Relaxed crystal structures

ZrVAs (I4/mmm), relaxed in r2SCAN+rVV10:
{"group": "I4/mmm", "cell": {"a": 3.749, "c": 14.092}, "sites": [["Zr", "4e", 0, 0, 0.1725], ["V", "4c", 0, 0.5, 0], ["As", "4e", 0, 0, 0.373]]}

ZrVSb (P4/nmm), relaxed in r2SCAN+rVV10:
{"group": "P4/nmm", "origin": 1, "cell": {"a": 3.909, "c": 7.524}, "sites": [["V", "2a", 0, 0, 0], ["Zr", "2c", 0, 0.5, 0.3577], ["Sb", "2c", 0, 0.5, 0.7501]]}

ZrVSe (I4/mmm), relaxed in r2SCAN+rVV10:
{"group": "I4/mmm", "cell": {"a": 3.778, "c": 13.84}, "sites": [["Zr", "4e", 0, 0, 0.1709], ["V", "4c", 0, 0.5, 0], ["Se", "4e", 0, 0, 0.3722]]}

Zr2VAs2 (I4/mmm), relaxed in r2SCAN+rVV10:
{"group": "I4/mmm", "cell": {"a": 3.761, "c": 25.35}, "sites": [["V", "4c", 0, 0.5, 0], ["Zr", "4e", 0, 0, 0.095], ["As", "4e", 0, 0, 0.204], ["Zr", "4e", 0, 0, 0.3174], ["As", "4e", 0, 0, 0.4287]]}

Zr2VAs2 (P4/nmm), relaxed in r2SCAN+rVV10:
{"group": "P4/nmm", "origin": 1, "cell": {"a": 3.715, "c": 12.908}, "sites": [["V", "2a", 0, 0, 0], ["Zr", "2c", 0, 0.5, 0.1985], ["As", "2c", 0, 0.5, 0.4127], ["Zr", "2c", 0, 0.5, 0.6378], ["As", "2c", 0, 0.5, 0.8597]]}

Zr3V2As3 (P4/nmm), relaxed in r2SCAN+rVV10:
{"group": "P4/nmm", "origin": 1, "cell": {"a": 3.751, "c": 19.769}, "sites": [["V", "4f", 0, 0, 0.3215], ["Zr", "2c", 0, 0.5, 0.8013], ["As", "2c", 0, 0.5, 0.9414], ["Zr", "2c", 0, 0.5, 0.0872], ["As", "2c", 0, 0.5, 0.2299], ["As", "2c", 0, 0.5, 0.4118], ["Zr", "2c", 0, 0.5, 0.555]]}

Zr3V2As3 (P4/nmm), relaxed in r2SCAN+rVV10:
{"group": "P4/nmm", "origin": 1, "cell": {"a": 3.711, "c": 20.089}, "sites": [["V", "4f", 0, 0, 0.3208], ["Zr", "2c", 0, 0.5, 0.806], ["As", "2c", 0, 0.5, 0.9438], ["Zr", "2c", 0, 0.5, 0.0884], ["As", "2c", 0, 0.5, 0.2307], ["Zr", "2c", 0, 0.5, 0.4494], ["As", "2c", 0, 0.5, 0.5906]]}

Zr2VAs2 (P4/nmm), relaxed in PBEsol:
{"group": "P4/nmm", "origin": 1, "cell": {"a": 3.69, "c": 12.8}, "sites": [["V", "2a", 0, 0, 0], ["Zr", "2c", 0, 0.5, 0.1989], ["As", "2c", 0, 0.5, 0.4148], ["Zr", "2c", 0, 0.5, 0.6381], ["As", "2c", 0, 0.5, 0.8597]]}
